Relaxed surfaces of NiRh2PtO6 (R3)

Miller indices refer to the conventional cell with roughly a = 5.1 Å, c = 13.8 Å. A slab's termination, or an adsorbate's site, needn't be the most stable one. Unless it was free, the lattice is the bulk crystal's, which may come from another functional.

A (0001) slab (3 Ni, 18 O, 3 Pt and 6 Rh atoms, net moment 6 μB), relaxed in r2SCAN+U with the first 10 atoms held:
30
Lattice="5.1429 0 0 -2.5715 4.4539 0 0 0 27.5977" pbc="T T F"
Ni 0 2.969 11.775
O 1.546 0.009 12.624
O 4.362 1.334 12.624
O 1.807 3.111 12.624
Pt 2.571 1.485 13.6
Rh 0 0 13.949
O 3.362 0.147 14.923
O 1.017 1.469 14.923
O 3.335 2.838 14.923
Rh 0 2.969 15.823
Ni 0 0 7.634
O 1.836 0.049 8.034
O 4.183 1.566 8.034
O 1.696 2.84 8.034
Pt 0 2.969 9.066
Rh 2.571 1.485 9.207
O 0.835 1.597 10.311
O -1.606 2.932 10.311
O 0.771 4.378 10.311
Rh 0 0 11.213
Ni 2.571 1.485 16.377
O -0.771 1.605 17.244
O 1.568 2.984 17.244
O -0.796 4.32 17.244
Pt 0 0 18.282
Rh 0 2.969 18.532
O 0.726 1.411 19.544
O -1.712 3.119 19.544
O 0.986 4.377 19.544
Rh 2.571 1.485 20.103

A (01-12) slab (3 Ni, 18 O, 3 Pt and 6 Rh atoms, net moment 6 μB), relaxed in r2SCAN+U with the first 10 atoms held:
30
Lattice="5.1429 0 0 0 5.4791 0 0 0 24.0946" pbc="T T F"
O 3.335 1.22 10.913
O 4.362 3.952 10.931
Rh 0 2.047 11.291
Pt 2.571 4.853 11.334
O 1.546 3.234 12.045
O 1.017 0.478 12.064
Ni 2.571 1.71 12.84
Rh 0 4.342 12.77
O 4.378 2.501 13.181
O 3.362 5.241 13.175
O 0.689 3.56 7.147
O 1.673 0.85 7.222
Pt 5.072 1.761 7.523
Rh 2.373 4.441 7.627
O 4.029 0.137 8.23
O 3.466 2.859 8.266
Rh 2.502 1.261 9.001
Ni 5.044 4.071 9.021
O 0.817 2.215 9.527
O 1.73 4.912 9.453
O 0.761 4.291 14.644
O 1.781 1.555 14.713
Pt 5.116 2.468 15.105
Rh 2.565 5.135 15.066
O 4.113 0.834 15.859
O 3.573 3.58 15.864
Rh 2.482 1.952 16.524
Ni 0.096 4.788 16.531
O 1.825 0.117 16.883
O 0.749 2.86 16.899

A (10-17) slab (6 Ni, 36 O, 6 Pt and 12 Rh atoms, net moment 14 μB), relaxed in r2SCAN+U with the first 25 atoms held:
60
Lattice="5.1429 0 0 -2.5715 11.3669 0 0 0 25.6323" pbc="T T F"
O 1.017 5.485 10.779
O 1.791 0.604 11.131
Rh 2.571 8.549 11.153
Ni 0 10.132 11.245
O 3.362 6.693 11.314
O 4.117 1.815 11.668
Pt 2.571 4.934 11.982
O 0.763 8.304 12.028
O 1.807 3.052 12.216
Rh 0 6.433 12.265
O -1.554 9.557 12.583
O -0.781 4.676 12.936
Rh 2.571 1.254 12.957
Ni 0 2.837 13.049
O 0.791 10.765 13.118
O 1.546 5.887 13.472
O 0.763 1.01 13.832
Pt 0 9.006 13.787
O -0.765 7.124 14.02
Rh 2.571 10.505 14.069
O 3.589 2.262 14.387
O 1.791 8.749 14.74
Rh 0 5.326 14.761
O 0.791 3.471 14.923
Ni 2.571 6.909 14.854
O -1.394 8.643 7.271
O 1.082 9.726 7.622
Rh -0.08 11.184 8.017
O 1.605 4.882 8.248
Pt 0.137 7.983 8.249
O 0.675 0.147 8.448
O -0.669 6.209 8.61
Rh 2.742 9.535 8.629
O 3.428 1.242 9.019
Rh 0.146 4.523 9.309
O 1.918 7.808 9.268
Ni 2.701 5.985 9.379
O 0.792 2.63 9.556
O -1.024 9.077 9.989
Pt -0.058 0.872 10.132
O 3.398 4.201 10.254
O 1.801 10.316 10.365
Rh 2.538 2.342 10.457
O -1.027 9.955 15.29
O 3.359 5.002 15.456
Pt 0.02 1.745 15.562
O 1.781 11.249 15.822
Rh 2.609 3.249 15.956
O 0.969 6.466 16.221
O 1.763 1.493 16.517
Ni -0.045 11.055 16.539
Rh 2.521 9.485 16.671
O 4.2 2.722 17.029
O 0.73 9.272 17.415
O 1.81 4.217 17.542
Pt 2.452 6.113 17.532
Rh 0.011 7.456 17.607
O 3.269 7.968 17.613
Ni -0.028 4.087 17.952
O -0.876 5.762 18.278
